Relaxed surfaces of W4N3Re (P3m1)

Miller indices refer to the conventional cell with roughly a = 2.9 Å, c = 12.9 Å. A slab's termination, or an adsorbate's site, needn't be the most stable one. Unless it was free, the lattice is the bulk crystal's, which may come from another functional.

A (0001) slab (6 N, 2 Re and 8 W atoms), relaxed in r2SCAN with the first 6 atoms held:
16
Lattice="2.8687 0 0 0 4.9688 0 0 0 27.627" pbc="T T F"
N 0 1.656 12.41
N 1.434 4.141 12.41
W 0 0 13.778
W 1.434 2.484 13.778
N 0 1.656 15.177
N 1.434 4.141 15.177
N 0 0.172 7.768
Re 1.434 4.153 8.734
Re 0 1.757 8.848
W 0 0.006 10.892
W 1.434 2.482 10.941
W 0 4.953 16.61
W 1.434 2.475 16.676
W 1.434 4.343 18.838
W 0 1.804 19.029
N 1.434 2.809 19.99

A (0001) slab (3 N, 1 Re and 4 W atoms), relaxed in r2SCAN with the first 3 atoms held:
8
Lattice="2.8687 0 0 -1.4344 2.4844 0 0 0 26.1258" pbc="T T F"
W 0 0 11.587
W 0 1.656 13.838
N 0 0 15.217
N 0 1.656 7.584
W 0 0 8.7
N 0 1.656 10.205
Re 0 1.656 16.675
W 0 0 18.765
